Relaxed structures: amorphous SiO2/HfO2 with an oxide layer of 50% Ba and 50% Ho

Each slab has the added oxide between SiO2 below and HfO2 above. Learned potentials melted, quenched and relaxed it. DFT then relaxed only its middle, for up to 12 steps.

A slab (Ba4Hf24Ho4O106Si24), relaxed in r2SCAN:
162
Lattice="10.5 0 0 0 10.5 0 0 0 29" pbc="T T F"
O 7.79 6.24 5.092
O 4.939 6.402 5.144
O 10.41 6.859 5.082
O 6.233 4.165 5.317
O 9.533 4.225 5.422
O 2.525 7.428 5.467
O 0.733 9.463 5.453
O 2.498 0.951 5.632
Si 6.339 5.727 5.647
O 10.414 1.648 5.738
O 7.831 2.153 5.714
Si 9.263 5.832 5.675
Si 0.988 7.881 5.802
O 5.089 1.95 5.876
Si 1.001 0.464 6.08
Si 9.294 2.764 6.148
Si 6.422 2.822 6.184
Si 3.802 6.824 6.259
Si 3.625 1.691 6.543
O 2.949 3.075 7.03
O 4.55 7.909 7.224
O 3.467 5.588 7.292
O 6.349 5.993 7.254
O 9.305 6.053 7.299
O 0.857 7.606 7.405
O 1.061 4.887 7.641
O 0.977 0.293 7.686
O 7.126 8.416 7.729
O 3.947 0.714 7.777
O 9.174 3.035 7.771
O 6.599 3.22 7.771
Si 2.572 4.368 7.904
Si 0.24 6.236 8.034
Si 5.906 7.375 7.959
O 9.079 9.995 8.417
O 6.504 0.295 8.522
Si 7.905 3.385 8.749
Si 7.565 9.588 8.748
Si 4.977 0.475 9
Si 0.021 10.457 8.958
O 2.673 4.043 9.445
O 5.413 7.228 9.513
O 0.333 6.6 9.591
O 8.168 4.724 9.681
O 2.791 7.636 9.774
O 7.912 2.196 9.885
O 0.696 9.279 9.865
O 4.434 9.713 9.872
O 10.368 1.214 9.967
O 4.944 1.779 9.964
Si 1.245 7.816 10.204
Si 4.273 8.14 10.227
O 7.519 9.128 10.274
Si 9.154 1.81 10.891
Si 2.784 3.994 11.029
O 4.452 4.212 11.215
Si 4.646 2.526 11.333
Si 8.644 4.659 11.27
O 9.597 3.32 11.44
O 2.949 2.43 11.575
O 1.615 4.842 11.676
O 1.112 7.527 11.806
O 4.322 8.025 11.844
O 9.639 5.829 11.855
O 8.858 0.96 12.2
O 7.424 4.584 12.3
Si 0.688 6.031 12.345
O 5.509 2.272 12.613
Ba 8.113 9.027 12.591
Ho 5.495 4.61 13.298
O 3.573 5.743 13.28
Si 4.143 7.261 13.293
Ba 3.302 0.467 13.675
O 5.7 6.978 13.776
O 0.922 5.979 13.916
Ba 8.811 2.918 14.112
O 3.302 8.239 14.265
O 4.01 3.244 14.589
O 9.762 8.069 14.775
O 6.857 1.257 14.881
O 1.008 2.701 15.031
Ho 2.279 4.627 15.021
O 1.433 10.194 15.178
O 6.569 4.259 15.4
Ho 1.37 7.939 15.414
Hf 5.467 2.543 15.693
O 7.408 8.846 15.71
Ho 5.887 6.915 15.94
Si 8.73 7.852 15.977
Hf 0.606 1.137 16.121
O 4.659 0.597 16.171
O 3.959 5.75 16.157
O 8.009 6.388 16.161
O 9.184 0.681 16.394
Hf 7.237 0.258 16.498
O 1.114 5.989 16.519
O 9.444 3.713 17.04
O 7.103 2.322 17.302
O 9.454 8.306 17.372
O 4.888 3.232 17.496
Hf 7.646 4.434 17.522
O 5.354 8.423 17.465
O 2.5 8.824 17.473
O 2.229 3.942 17.696
Hf 4.148 10.048 17.805
O 1.227 1.286 17.99
Hf 0.314 4.891 17.98
Hf 3.991 4.99 17.961
O 6.008 5.834 18.083
O 6.236 0.31 18.419
O 8.894 5.687 18.618
O 3.817 1.135 19.029
Ba 9.283 1.411 19.081
Hf 5.703 2.21 19.07
Hf 2.295 2.511 19.194
O 0.728 6.475 19.202
O 3.701 6.505 19.208
Hf 5.611 7.532 19.232
Hf 9.362 7.552 19.218
Hf 2.14 7.893 19.221
O 7.261 3.528 19.511
O 7.472 8.34 19.623
O 0.533 3.525 19.655
O 4.001 3.645 19.733
O 4.037 8.943 19.703
O 0.407 8.955 19.732
O 2.209 2.387 21.344
O 5.707 2.386 21.344
O 9.208 2.387 21.345
O 2.206 7.637 21.345
O 5.708 7.637 21.347
O 9.208 7.637 21.347
O 2.211 4.912 21.537
O 5.708 4.912 21.54
O 9.209 4.91 21.544
O 2.209 10.162 21.54
O 5.711 10.161 21.54
O 9.208 10.161 21.544
Hf 0.46 3.798 21.828
Hf 3.959 3.797 21.829
Hf 7.457 3.798 21.829
Hf 0.459 9.047 21.831
Hf 3.958 9.049 21.829
Hf 7.458 9.048 21.834
Hf 2.21 1.134 22.927
Hf 5.709 1.133 22.927
Hf 9.209 1.133 22.929
Hf 2.21 6.382 22.927
Hf 5.708 6.383 22.93
Hf 9.21 6.382 22.93
O 0.459 2.424 23.298
O 3.958 2.426 23.3
O 7.455 2.425 23.299
O 0.459 7.672 23.302
O 3.955 7.676 23.299
O 7.458 7.675 23.305
O 0.462 5.233 23.353
O 3.959 5.235 23.356
O 7.457 5.236 23.354
O 0.459 10.485 23.354
O 3.96 10.486 23.354
O 7.458 10.485 23.358

A slab (Ba4Hf24Ho4O106Si24), relaxed in r2SCAN:
162
Lattice="10.5 0 0 0 10.5 0 0 0 29" pbc="T T F"
O 7.074 5.351 5.034
O 8.519 3.264 5.105
O 4.987 6.878 5.194
O 9.658 9.838 5.225
O 0.181 1.954 5.373
O 0.359 4.674 5.385
O 10.15 7.222 5.396
O 5.812 2.971 5.472
O 3.707 4.437 5.508
O 2.232 6.563 5.463
O 7.643 7.976 5.474
Si 7.146 3.866 5.702
Si 6.57 6.749 5.684
Si 9.993 3.36 5.796
Si 3.713 6.039 5.856
Si 9.18 8.419 5.901
Si 0.029 0.477 6.024
Si 0.732 6.16 5.965
O 3.584 1.677 6.117
Si 4.358 3.107 6.205
O 1.559 10.446 6.233
Si 2.772 0.63 7.075
O 7.267 3.893 7.327
O 6.54 6.491 7.272
O 9.819 3.483 7.407
O 9.779 0.637 7.469
O 3.912 6.239 7.46
O 9.44 8.628 7.52
O 0.684 6.24 7.595
O 3.672 9.899 7.677
O 4.418 3.445 7.776
O 2.139 1.494 8.303
Si 8.556 4.02 8.282
Si 5.299 6.483 8.284
Si 9.726 9.904 8.545
O 8.817 5.601 8.605
O 5.173 7.986 8.83
Si 10.355 6.058 8.948
Si 4.019 9.069 9.021
Si 4.912 3.766 9.309
O 5.487 5.327 9.357
O 0.722 10.017 9.428
O 2.671 8.329 9.612
Si 1.525 1.112 9.745
O 8.678 3.324 9.742
O 0.115 7.465 9.749
O 8.67 9.881 9.73
O 0.426 4.807 9.807
O 5.906 2.813 10.04
O 0.45 2.186 10.129
O 4.588 10.132 10.059
O 3.485 3.884 10.152
Si 1.22 8.519 10.259
Si 10.137 3.526 10.444
O 2.39 0.753 11.022
O 6.7 0.02 11.441
Si 8.308 10.172 11.352
Si 5.304 9.715 11.459
O 5.4 8.157 11.697
O 9.013 1.029 11.794
Si 3.57 3.915 11.756
O 1.162 8.773 11.828
O 9.985 3.9 12.006
O 3.954 2.426 12.343
O 2.078 4.23 12.31
O 8.579 8.95 12.349
Ba 6.925 2.61 12.362
O 0.477 6.375 12.432
Si 3.19 0.987 12.465
O 4.641 4.867 12.466
O 4.349 10.367 12.62
Si 0.631 4.808 12.796
Ho 4.576 6.898 13.137
Si 1.088 7.722 13.168
O 2.257 1.025 13.734
O 2.599 7.486 13.653
Ba 10.298 0.496 13.896
O 0.53 4.544 14.336
Ho 8.322 8.083 14.349
O 0.085 8.324 14.265
O 8.635 2.247 14.706
O 5.982 7.338 14.656
Ba 2.847 3.249 15.063
O 5.758 1.368 15.242
O 8.309 6.081 15.191
O 8.038 9.84 15.631
Ho 9.412 4.072 15.741
Hf 7.491 1.315 16.049
O 4.688 4.927 16.131
Hf 6.507 5.969 16.141
Ba 4.723 9.672 16.136
O 7.304 4.036 16.445
O 0.797 3.208 16.532
O 6.525 7.742 17.363
O 8.734 2.277 17.614
O 6.559 0.165 17.731
O 9.528 7.751 17.727
O 2.525 10.445 17.677
O 2.589 5.401 17.931
O 9.565 10.394 17.888
Hf 4.412 4.301 18.046
O 9.648 4.882 18.019
Hf 7.97 9.069 18.038
Ho 0.777 9.189 17.988
O 6.205 5.402 18.174
O 3.019 2.822 18.313
Hf 1.112 3.93 18.286
O 5.784 2.836 18.498
Hf 7.698 3.846 18.479
Hf 2.532 1.06 19.312
O 4.308 7.74 19.275
Hf 9.508 1.256 19.395
O 0.727 2.341 19.409
Hf 9.646 6.493 19.374
O 1.011 7.634 19.398
Hf 6.236 1.149 19.489
Hf 6.091 6.85 19.527
Hf 2.695 6.603 19.568
O 7.871 7.787 19.656
O 4.389 0.371 19.882
O 7.889 2.433 19.946
O 4.358 5.19 19.932
O 0.874 10.386 19.877
O 7.882 10.362 19.893
O 0.878 5.203 19.974
O 7.954 5.262 19.971
O 2.631 1.129 21.586
O 6.136 1.125 21.586
O 9.633 1.129 21.589
O 2.63 6.38 21.588
O 6.135 6.376 21.583
O 9.636 6.377 21.583
O 2.634 3.85 21.783
O 6.134 3.848 21.776
O 9.635 3.849 21.785
O 2.633 9.101 21.785
O 6.135 9.098 21.779
O 9.633 9.1 21.78
Hf 0.884 4.965 22.072
Hf 4.384 4.964 22.067
Hf 7.885 4.963 22.066
Hf 0.882 10.215 22.072
Hf 4.385 10.213 22.068
Hf 7.884 10.215 22.07
Hf 2.634 2.377 23.172
Hf 6.134 2.378 23.169
Hf 9.633 2.377 23.175
Hf 2.633 7.628 23.173
Hf 6.134 7.626 23.169
Hf 9.633 7.627 23.169
O 0.883 1.083 23.547
O 4.383 1.081 23.541
O 7.884 1.083 23.545
O 0.881 6.332 23.546
O 4.386 6.33 23.542
O 7.885 6.332 23.539
O 0.884 3.526 23.599
O 4.385 3.523 23.594
O 7.88 3.525 23.596
O 0.881 8.775 23.597
O 4.385 8.772 23.596
O 7.882 8.774 23.596

A slab (Ba4Hf24Ho4O106Si24), relaxed in r2SCAN:
162
Lattice="10.5 0 0 0 10.5 0 0 0 29" pbc="T T F"
O 1.726 0.815 5.143
O 8.563 4.352 5.196
O 4.494 1.259 5.342
O 8.873 7.211 5.276
O 9.904 9.843 5.264
O 7.326 1.817 5.467
O 9.898 2.016 5.501
O 2.766 3.223 5.524
O 5.592 3.574 5.748
Si 0.227 0.651 5.805
Si 2.967 1.622 5.835
O 6.58 5.995 5.805
Si 8.563 2.838 5.882
Si 8.208 5.837 5.852
Si 5.797 2.002 6.01
O 1.761 5.754 6.029
Si 9.53 8.482 6.091
Si 2.728 4.519 6.478
Si 5.654 4.928 6.613
O 0.451 7.987 6.645
O 4.114 5.325 6.739
Si 1.43 6.865 7.18
O 8.553 8.902 7.305
O 0.432 0.506 7.421
O 2.876 1.287 7.429
O 8.64 5.703 7.423
O 8.455 3.114 7.496
O 5.712 1.647 7.58
O 2.737 7.598 7.81
O 2.188 3.916 7.893
O 6.353 4.644 8.06
Si 7.969 4.474 8.27
Si 1.719 0.686 8.404
O 0.811 6.047 8.432
O 6.681 10.021 8.723
Si 8.082 9.222 8.802
Si 5.992 0.927 8.991
O 2.258 9.807 9.056
Si 1.716 4.895 9.169
Si 2.7 8.279 9.305
O 7.735 7.678 9.357
O 1.393 1.707 9.55
O 8.4 4.367 9.795
O 2.973 5.583 9.818
O 4.638 0.758 9.918
O 4.235 8.256 9.907
O 9.048 9.883 9.855
O 6.941 1.864 9.966
O 1.503 7.873 10.395
O 0.843 4.295 10.46
Ba 4.888 4.612 10.56
Si 7.85 7.534 10.938
Ba 0.171 0.747 11.26
Si 8.135 4.657 11.352
O 7.341 6.05 11.415
Si 4.93 8.236 11.385
Si 4.376 0.643 11.517
O 9.385 7.624 11.539
O 6.595 8.448 11.537
Si 7.087 1.939 11.589
Si 0.559 7.672 11.692
O 7.083 3.565 11.938
Si 0.574 4.676 12.014
O 4.419 6.941 12.114
O 4.364 9.603 12.107
O 3.021 1.142 12.193
O 5.663 1.41 12.193
O 9.456 4.605 12.217
O 8.331 1.367 12.357
O 1.03 6.224 12.371
O 0.822 8.873 12.735
O 4.129 4.054 12.897
O 1.106 3.677 13.168
Ho 2.9 2.616 13.843
Ho 3.608 5.935 13.816
Ba 8.173 9.712 13.788
Ho 2.401 9.815 13.889
O 1.258 1.069 14.307
O 5.689 6.103 14.434
O 5.544 8.85 14.676
Ba 6.416 3.447 14.777
O 3.841 0.609 15.087
O 6.464 0.781 15.142
Ho 10.232 2.489 15.068
O 2.936 7.949 15.174
Si 6.058 7.377 15.305
O 3.26 4.321 15.364
Si 5.263 10.311 15.408
O 8.817 4.166 15.528
O 7.662 7.67 15.476
O 9.119 0.779 15.578
O 5.222 7.164 16.717
O 4.78 9.849 16.955
O 2.031 2.497 17.138
O 4.636 2.548 17.141
Hf 3.312 7.948 17.113
O 9.927 2.606 17.233
O 7.387 2.616 17.324
Hf 3.28 4.144 17.297
O 7.347 9.649 17.349
O 2.206 9.718 17.261
O 7.332 5.942 17.389
O 2.452 6.1 17.38
Hf 8.395 7.793 17.354
Hf 8.607 0.834 17.457
Hf 3.402 0.923 17.512
Hf 8.68 4.378 17.504
O 9.893 6.391 17.573
O 9.864 9.166 17.595
O 4.844 4.591 18.544
Hf 0.699 2.582 18.783
Hf 6.008 2.661 18.76
Hf 0.929 5.975 18.774
Hf 5.914 6.261 18.762
Hf 0.835 9.717 18.771
Hf 5.946 9.659 18.8
O 4.672 7.975 18.935
O 4.757 0.85 19.009
O 10.065 0.844 18.951
O 10.141 4.338 18.999
O 2.11 0.913 19.209
O 2.133 4.249 19.169
O 1.724 7.871 19.182
O 7.361 7.86 19.202
O 7.273 0.894 19.252
O 7.296 4.294 19.295
O 0.899 2.611 20.892
O 6.149 2.611 20.898
O 0.897 6.113 20.893
O 6.146 6.114 20.898
O 0.896 9.611 20.893
O 6.145 9.612 20.899
O 3.428 2.612 21.091
O 8.676 2.613 21.095
O 3.425 6.112 21.092
O 8.674 6.115 21.096
O 3.424 9.613 21.092
O 8.673 9.613 21.096
Hf 2.313 0.863 21.376
Hf 7.563 0.863 21.384
Hf 2.314 4.361 21.377
Hf 7.564 4.363 21.382
Hf 2.312 7.862 21.377
Hf 7.561 7.864 21.385
Hf 4.899 2.611 22.482
Hf 10.151 2.612 22.48
Hf 4.897 6.111 22.482
Hf 10.15 6.113 22.479
Hf 4.896 9.612 22.483
Hf 10.15 9.612 22.48
O 0.945 0.863 22.847
O 0.945 4.36 22.847
O 3.752 0.863 22.905
O 6.194 0.862 22.855
O 9.004 0.863 22.908
O 3.753 4.362 22.906
O 6.194 4.362 22.852
O 9.006 4.365 22.907
O 0.945 7.863 22.85
O 3.752 7.862 22.904
O 6.193 7.862 22.857
O 9.005 7.864 22.909

A slab (Ba4Hf24Ho4O106Si24), relaxed in r2SCAN:
162
Lattice="10.5 0 0 0 10.5 0 0 0 29" pbc="T T F"
O 9.453 1.031 5.083
O 2.692 1.472 5.096
O 0.976 9.902 5.075
O 3.265 4.152 5.318
O 4.354 6.725 5.341
O 9.105 8.671 5.282
O 3.424 9.337 5.268
O 8.498 3.562 5.465
Si 9.963 10.041 5.595
O 0.69 3.065 5.714
Si 2.359 10.477 5.69
Si 2.338 2.895 5.846
O 5.934 4.643 5.753
O 8.193 6.123 5.809
Si 9.647 2.476 5.878
Si 4.397 5.188 5.956
Si 4.208 8.184 6.088
Si 7.524 4.675 6.193
Si 8.807 7.499 6.415
O 5.645 8.907 6.367
O 9.979 10.101 7.217
O 2.252 0.192 7.322
O 10.143 7.243 7.278
O 9.347 2.107 7.441
O 2.799 2.696 7.402
O 3.351 7.867 7.441
O 3.961 5.355 7.525
O 7.769 8.031 7.522
O 7.481 0.161 7.569
Si 6.704 9.219 7.552
O 7.533 4.379 7.78
Si 9.003 0.622 7.998
Si 2.952 1.328 8.267
Si 3.072 6.487 8.277
O 1.5 6.109 8.41
O 4.458 0.77 8.531
Si 10.457 6.539 8.767
O 5.942 9.206 8.944
O 9.903 5.057 9.012
Ho 0.862 3.479 9.295
O 1.875 1.462 9.448
Si 7.199 4.441 9.371
O 9.043 0.78 9.595
O 5.595 4.353 9.732
O 3.743 6.359 9.749
Si 5.321 10.498 9.691
O 3.076 3.711 9.782
O 7.906 3.147 10.029
O 7.582 5.879 10.012
O 10.44 7.508 10.114
Si 4.17 4.87 10.238
O 6.465 0.934 10.325
Si 7.95 1.585 10.608
O 4.305 9.782 10.731
O 5.955 7.692 11.094
O 1.15 3.402 11.406
Si 7.177 6.68 11.371
Si 2.769 3.238 11.454
Ba 1.829 0.008 11.736
Si 4.701 8.52 11.748
O 3.666 4.652 11.809
Si 10.195 7.327 11.793
O 8.557 7.326 11.938
O 8.535 1.617 12.05
O 3.353 1.95 12.076
O 3.364 7.763 12.142
O 0.438 6.021 12.326
O 6.612 5.604 12.432
O 0.206 8.588 12.779
O 5.354 9.298 12.988
Ba 9.307 3.765 13.097
Ho 2.516 6.073 13.353
Si 6.187 5.756 14.036
O 4.615 5.57 14.247
Si 0.796 8.787 14.405
O 1.694 10.143 14.447
Si 5.587 8.834 14.511
O 6.384 7.365 14.552
O 7.372 4.938 14.754
O 1.604 7.45 14.775
O 2.043 4.632 14.958
O 6.639 9.896 15.078
O 4.2 8.879 15.327
O 10.051 3.066 15.441
O 10.064 8.986 15.482
Ho 3.044 0.061 16.22
Ba 8.578 6.752 16.18
O 8.497 0.837 16.39
Hf 1.159 3.731 16.365
Ba 3.829 6.478 16.566
Hf 6.699 10.495 16.905
Ho 8.501 3.07 16.981
O 5 1.147 17.145
O 2.064 2.015 17.064
Hf 9.861 10.071 17.186
O 10.025 4.757 17.327
O 7.117 4.753 17.496
O 1.457 9.903 17.569
O 5.467 8.927 17.655
O 7.994 9.081 17.67
O 1.957 4.952 17.998
O 10.152 1.475 18.377
O 7.2 1.56 18.448
O 10.107 8.373 18.489
O 3.138 7.783 18.844
O 4.7 5.335 18.925
Hf 1.781 1.482 19.055
Hf 5.115 1.59 19.134
O 3.525 0.166 19.165
Hf 10.24 5.045 19.26
Hf 6.764 5.091 19.323
Hf 1.403 8.6 19.311
O 3.446 2.782 19.361
O 8.627 6.341 19.36
Hf 4.762 8.786 19.386
O 8.73 3.665 19.462
Hf 3.011 4.699 19.599
Hf 8.227 8.362 19.559
Hf 8.643 1.593 19.815
O 6.245 7.258 19.898
O 6.039 3.283 20.048
O 0.967 3.409 19.978
O 0.893 6.659 20.031
O 8.839 10.176 20.045
O 5.947 10.366 20.038
O 1.002 10.395 20.097
O 2.228 1.596 21.632
O 7.479 1.595 21.634
O 2.228 5.089 21.63
O 7.477 5.091 21.635
O 2.226 8.594 21.628
O 7.476 8.593 21.633
O 4.95 1.59 21.822
O 10.2 1.598 21.829
O 4.95 5.087 21.827
O 10.198 5.093 21.826
O 4.948 8.589 21.825
O 10.199 8.594 21.828
Hf 0.818 3.346 22.116
Hf 6.068 3.34 22.115
Hf 0.813 6.843 22.112
Hf 6.064 6.839 22.116
Hf 0.815 10.345 22.114
Hf 6.065 10.341 22.115
Hf 3.482 1.589 23.216
Hf 8.731 1.595 23.219
Hf 3.479 5.087 23.216
Hf 8.73 5.092 23.219
Hf 3.477 8.588 23.213
Hf 8.727 8.592 23.218
O 2.187 3.344 23.592
O 4.629 3.336 23.641
O 7.436 3.343 23.592
O 9.879 3.346 23.645
O 2.183 6.844 23.583
O 4.624 6.837 23.64
O 7.432 6.846 23.59
O 9.875 6.842 23.641
O 2.184 10.341 23.587
O 4.626 10.339 23.637
O 7.434 10.343 23.59
O 9.876 10.345 23.64

A slab (Ba4Hf24Ho4O106Si24), relaxed in r2SCAN:
162
Lattice="10.5 0 0 0 10.5 0 0 0 29" pbc="T T F"
O 9.097 1.572 5.047
O 8.231 4.339 5.135
O 7.171 6.848 5.137
O 8.261 9.441 5.192
O 0.413 10.182 5.436
Si 9.341 0.075 5.698
Si 8.939 3.014 5.839
O 5.529 4.785 5.807
Si 7.1 5.345 5.817
Si 7.196 8.347 5.825
O 5.653 8.899 5.842
O 3.192 10.084 5.788
O 5.599 0.946 6.021
O 10.487 3.394 6.349
O 2.897 3.779 6.26
Si 4.717 10.113 6.408
Si 1.708 10.411 6.42
O 1.726 1.472 6.858
O 7.702 2.66 6.862
Si 1.526 3.075 6.924
Si 4.393 4.19 6.866
Si 6.295 1.896 7.159
O 9.164 0.213 7.315
O 7.541 5.536 7.377
O 7.702 8.119 7.354
O 5.116 2.912 7.561
O 1.435 9.415 7.676
O 4.487 10.1 8.017
O 4.138 5.215 8.098
Si 7.386 6.855 8.321
O 6.744 0.899 8.351
O 1.603 3.578 8.457
Si 8.28 0.438 8.636
O 5.848 6.997 8.819
O 3.453 1.823 9.213
Si 1.499 8.972 9.205
Si 3.838 0.268 9.354
Si 4.923 5.776 9.386
O 9.022 1.557 9.547
O 8.5 7.009 9.492
O 2.217 7.541 9.512
O 8.133 9.613 9.554
Si 2.522 3.044 9.799
O 6.043 4.686 9.768
O 2.45 10.105 9.847
O 0.046 8.837 9.853
Si 9.012 8.411 10.208
O 3.346 4.188 10.537
O 4.982 10.466 10.484
O 4.278 6.514 10.733
Si 8.496 1.942 11.013
Si 2.793 7.205 10.991
O 1.726 2.308 11.094
O 5.436 2.455 11.09
O 7.847 3.413 11.051
Si 6.285 3.839 11.089
O 7.388 0.834 11.547
Si 5.768 0.946 11.464
O 8.873 8.213 11.781
O 3.146 8.57 11.809
O 1.99 6.261 11.99
O 9.668 1.983 12.088
O 5.897 4.656 12.39
Si 1.978 1.88 12.634
Ho 3.572 4.916 12.748
O 2.199 0.308 12.891
O 10.086 4.753 12.863
O 5.257 0.57 12.976
Ba 5.902 7.908 12.98
O 3.432 2.547 13.197
Si 9.913 3.205 13.168
Ho 9.984 6.911 13.166
Si 2.518 9.218 13.174
O 0.922 2.63 13.635
O 1.16 8.493 13.644
Si 4.588 1.656 14.009
O 7.898 6.695 14.005
O 8.781 3.05 14.302
O 4.88 5.754 14.347
O 3.628 8.845 14.297
Ho 6.962 4.676 14.475
O 5.73 2.605 14.615
Ba 7.84 0.648 14.813
O 2.343 5.821 14.996
O 4.057 0.905 15.335
O 10.259 7.298 15.383
O 6.261 8.887 15.411
Hf 1.731 7.74 15.636
Ba 0.211 4.501 15.934
Ho 8.146 7.54 16.051
O 8.307 5.306 16.211
Hf 4.019 5.474 16.227
Hf 4.45 9.364 16.271
O 5.783 4.442 16.409
O 2.284 9.484 16.427
O 3.318 3.542 16.725
O 3.816 7.429 16.714
Hf 4.957 2.277 16.792
O 8.905 0.183 16.961
O 6.876 2.556 17.198
O 5.507 0.301 17.382
O 6.781 6.807 17.563
O 1.431 6.939 17.611
Hf 7.327 4.597 17.762
O 8.94 3.335 18
O 1.159 3.679 17.996
Hf 8.187 1.411 18.305
Ba 0.997 0.101 18.383
O 3.975 5.473 18.381
O 9.207 7.918 18.402
O 4.218 2.029 18.705
O 4.125 9.072 18.665
Hf 2.913 3.697 18.929
Hf 3.166 7.292 18.851
Hf 0.233 6.931 19.258
Hf 7.508 7.304 19.276
Hf 5.156 0.17 19.421
O 9.61 5.363 19.382
O 9.706 1.547 19.53
Hf 10.34 3.424 19.505
O 6.725 1.458 19.695
O 6.962 5.361 19.676
O 1.651 8.457 19.703
O 6.633 9.027 19.705
O 1.714 2.215 19.799
O 1.824 5.495 19.774
O 3.187 0.112 21.34
O 8.439 0.12 21.347
O 3.189 3.616 21.341
O 8.44 3.61 21.347
O 3.189 7.114 21.345
O 8.438 7.114 21.346
O 0.66 0.114 21.536
O 5.911 0.115 21.536
O 0.662 3.615 21.538
O 5.912 3.613 21.54
O 0.66 7.115 21.539
O 5.912 7.113 21.541
Hf 1.776 1.865 21.822
Hf 7.029 1.864 21.832
Hf 1.777 5.365 21.828
Hf 7.026 5.363 21.83
Hf 1.776 8.864 21.826
Hf 7.026 8.866 21.827
Hf 4.44 0.113 22.925
Hf 9.692 0.114 22.93
Hf 4.439 3.612 22.928
Hf 9.692 3.613 22.931
Hf 4.441 7.113 22.929
Hf 9.691 7.114 22.93
O 3.146 1.865 23.295
O 8.397 1.867 23.31
O 3.146 5.364 23.303
O 8.397 5.365 23.302
O 3.146 8.868 23.3
O 8.396 8.868 23.3
O 0.34 1.863 23.351
O 5.587 1.862 23.354
O 0.338 5.364 23.354
O 5.587 5.362 23.354
O 0.338 8.864 23.354
O 5.587 8.863 23.351

A slab (Ba4Hf24Ho4O106Si24), relaxed in r2SCAN:
162
Lattice="10.5 0 0 0 10.5 0 0 0 30" pbc="T T F"
O 8.393 4.509 5.373
O 8.244 7.063 5.363
O 7.973 9.884 5.447
O 0.347 5.81 5.584
O 7.394 2.097 5.715
O 5.726 4.216 5.848
O 3.001 4.612 5.877
Si 9.213 5.822 5.899
O 9.852 1.128 6.051
Si 8.248 0.815 6.223
Si 7.237 3.66 6.151
Si 8.273 8.459 6.204
O 0.649 3.451 6.294
Si 1.443 4.853 6.387
O 4.195 2.248 6.484
Si 4.308 3.884 6.571
O 9.821 8.393 6.641
Si 0.405 1.994 6.931
O 1.873 1.411 7.182
O 9.158 5.789 7.526
O 1.326 9.439 7.451
Si 3.43 1.327 7.571
O 7.431 8.527 7.619
O 3.8 10.243 7.676
O 7.784 0.582 7.777
O 7.485 3.846 7.764
O 1.698 5.361 7.918
Si 0.031 8.687 8.044
O 4.382 4.26 8.175
O 3.086 7.684 8.238
O 10.147 2.132 8.326
Si 2.68 9.255 8.299
Si 8.338 4.94 8.622
Si 7.905 9.722 8.658
Si 1.965 6.646 8.857
O 0.535 7.417 8.914
O 3.798 1.893 9.044
O 9.495 9.501 8.988
O 9.562 4.277 9.464
Si 3.524 4.413 9.602
Si 9.702 2.7 9.748
O 7.487 5.721 9.761
O 2.604 9.954 9.794
O 2.161 3.586 9.906
O 2.889 5.945 9.995
O 7.195 9.666 10.055
Si 3.553 0.756 10.268
O 8.272 2.194 10.371
O 4.992 0.347 10.764
O 4.529 4.14 10.829
O 0.245 2.257 10.89
Si 1.723 2.811 11.281
Si 6.028 9.678 11.254
O 2.729 1.514 11.426
Si 7.722 5.769 11.401
O 5.323 8.297 11.406
Si 7.949 2.78 11.869
O 8.443 4.342 11.903
O 8.496 6.983 12.019
Ba 9.458 9.302 12.132
O 6.327 2.842 12.216
Si 5.367 4.151 12.203
O 6.254 5.521 12.156
Ba 3.604 6.973 12.493
O 6.878 10.258 12.497
O 1.796 3.549 12.67
O 1.456 8.382 12.866
O 8.541 1.919 13.056
O 4.436 4.257 13.514
O 1.527 0.35 13.867
Si 1.97 9.291 14.06
Hf 7.036 0.961 14.166
O 4.739 1.097 14.199
Ho 2.635 2.327 14.264
O 3.618 9.167 14.257
Ba 8.152 5.116 14.702
O 8.771 10.43 14.79
Si 4.218 4.845 15.145
O 3.321 6.183 15.056
Si 4.59 10.241 15.082
O 6.161 9.808 15.315
Hf 0.121 0.4 15.526
O 7.034 2.488 15.452
O 1.22 8.998 15.506
O 0.82 2.192 15.575
O 5.683 5.197 15.716
O 3.406 3.626 15.805
O 7.842 7.122 16.446
O 3.906 10.479 16.515
O 0.275 5.969 16.703
Ho 2.132 7.139 16.725
Ho 7.92 9.346 16.775
O 8.135 4.48 17.183
O 9.773 0 17.252
Hf 6.8 3.042 17.368
Ho 5.872 6.468 17.627
O 4.119 7.852 17.703
Ba 1.149 3.559 17.81
Hf 9.197 6.278 17.819
O 6.692 0.843 17.911
Hf 4.801 9.784 18.174
O 5.486 4.292 18.305
O 6.519 8.668 18.334
O 1.554 0.827 18.435
O 1.476 8.246 18.477
O 9.207 8.22 18.506
O 2.872 5.641 18.592
Hf 0.231 9.748 18.912
O 4.582 1.097 19.217
O 7.449 6.334 19.209
O 7.755 2.779 19.264
O 9.674 4.981 19.364
O 3.557 9.483 19.735
Hf 3.021 7.508 19.812
Hf 4.022 4.469 19.861
Hf 2.688 0.955 20.024
Hf 6.442 1.288 19.964
O 2.594 2.986 19.986
Hf 7.94 4.587 20.121
Hf 7.75 8.484 20.074
O 9.057 10.141 20.199
O 4.698 6.368 20.35
O 5.477 3.042 20.557
O 6.328 9.853 20.714
O 1.121 10.244 20.679
O 1.528 6.906 20.861
O 7.108 7.269 21.581
O 9.378 8.204 21.715
O 8.874 4.199 21.883
O 3.76 4.688 22.082
O 3.777 1.308 22.241
O 6.39 1.306 22.191
O 9.097 1.411 22.219
O 6.288 4.753 22.2
O 3.827 8.158 22.206
Hf 10.185 10.218 22.156
O 1.005 4.781 22.424
Hf 0.336 6.777 22.407
Hf 5.267 3.035 22.577
Hf 5.373 6.568 22.607
O 1.077 1.122 22.749
Hf 10.435 2.979 22.684
Hf 5.174 10.247 22.92
O 1.099 8.725 22.954
Hf 7.948 7.989 23.279
O 5.973 8.516 23.409
Hf 7.859 4.681 23.602
O 9.252 6.414 23.615
Hf 2.553 4.784 23.727
O 8.687 9.889 23.718
Hf 7.727 1.368 23.755
Hf 2.653 1.504 23.888
Hf 2.793 8.13 23.864
O 3.9 3.105 24.117
O 6.621 3.12 24.085
O 3.978 6.396 24.126
O 6.822 6.355 24.105
O 9.096 3.038 24.237
O 1.524 6.539 24.168
O 1.422 3.114 24.289
O 3.354 10.085 24.312
O 6.111 0.425 24.495
